Relaxed structures: Fm-3m Ir(110) on I4/mmm Sr3Ti2O7(001)

3 cells of Ir(110) on 2 of Sr3Ti2O7(001), with [001] along [010]; the film is strained by +1.7% and −4.2% in the plane and +0.5% along its normal. The learned potential PET-MAD placed the film on the substrate, for up to three pairs of terminations. DFT then relaxed up to 6 Å on each side of the interface, with the rest of the substrate held and the rest of the film rigid, and the same atoms of each slab alone.

The interface (Ir27O28Sr12Ti8), relaxed in r2SCAN+rVV10:
75
Lattice="3.896 0 0 0 7.7921 0 0 0 44.8" pbc="T T F"
O 3.892 3.893 7.001
O 3.892 7.789 7.001
Sr 1.956 1.951 7.201
Sr 1.956 5.848 7.201
Ti 0.005 0.002 8.91
O 3.895 1.946 8.949
Ti 0.005 3.898 8.91
O 1.947 3.894 8.949
O 3.895 5.842 8.949
O 1.947 7.79 8.949
Sr 1.953 1.949 10.932
O 3.894 3.894 10.917
Sr 1.953 5.845 10.932
O 3.894 7.79 10.917
Ti 0 0 12.886
O 1.948 0 12.857
O 0 1.948 12.857
Ti 0 3.896 12.886
O 1.948 3.896 12.857
O 0 5.844 12.857
Sr 1.948 1.948 14.655
Sr 1.948 5.844 14.655
O 0 0 14.843
O 0 3.896 14.843
O 1.948 1.948 17.13
O 1.948 5.844 17.13
Sr 0 0 17.318
Sr 0 3.896 17.318
O 1.948 0 19.116
O 0 1.948 19.116
Ti 1.948 1.948 19.087
O 1.948 3.896 19.116
O 0 5.844 19.116
Ti 1.948 5.844 19.087
Sr 3.895 0 21.061
O 1.948 1.999 21.066
Sr 3.896 3.896 21.07
O 1.948 5.793 21.066
O 1.948 0 22.875
Ti 1.947 1.933 23.023
O 0 1.964 23.012
O 0 5.828 23.012
Ti 1.947 5.858 23.023
O 1.948 3.896 23.122
Sr 3.895 0 24.795
Sr 3.895 3.896 24.826
O 1.948 1.753 24.968
O 1.948 6.039 24.968
Ir 1.947 1.352 27.054
Ir 1.947 6.44 27.054
Ir 1.947 3.896 27.249
Ir 3.895 0 28.324
Ir 3.895 2.594 28.399
Ir 3.895 5.198 28.399
Ir 1.947 1.29 29.708
Ir 1.947 6.502 29.708
Ir 1.947 3.896 29.816
Ir 3.895 0 31.106
Ir 3.895 2.589 31.121
Ir 3.895 5.203 31.121
Ir 1.947 1.299 32.492
Ir 1.947 3.896 32.492
Ir 1.947 6.493 32.492
Ir 3.895 0 33.816
Ir 3.895 2.598 33.816
Ir 3.895 5.195 33.816
Ir 1.948 1.298 35.195
Ir 1.948 3.895 35.195
Ir 1.948 6.493 35.195
Ir 0.002 0 36.594
Ir 0.002 2.598 36.594
Ir 0.002 5.195 36.594
Ir 1.953 1.299 37.806
Ir 1.953 3.896 37.806
Ir 1.953 6.493 37.806

The strained slab of Fm-3m Ir(110) alone (Ir27), relaxed in r2SCAN+rVV10:
27
Lattice="3.896 0 0 0 7.7921 0 0 0 24" pbc="T T F"
Ir 1.943 1.299 6.675
Ir 1.943 3.896 6.675
Ir 1.943 6.494 6.675
Ir 3.891 0 7.889
Ir 3.891 2.598 7.889
Ir 3.89 5.195 7.889
Ir 1.942 1.299 9.299
Ir 1.942 3.896 9.299
Ir 1.942 6.494 9.299
Ir 3.891 0 10.644
Ir 3.891 2.598 10.644
Ir 3.891 5.195 10.644
Ir 1.942 1.299 12.008
Ir 1.942 3.896 12.008
Ir 1.942 6.494 12.008
Ir 3.891 0 13.332
Ir 3.891 2.598 13.332
Ir 3.891 5.195 13.332
Ir 1.944 1.298 14.711
Ir 1.944 3.896 14.711
Ir 1.944 6.493 14.711
Ir 3.894 0 16.109
Ir 3.894 2.598 16.109
Ir 3.894 5.195 16.109
Ir 1.948 1.299 17.322
Ir 1.948 3.896 17.322
Ir 1.948 6.494 17.322
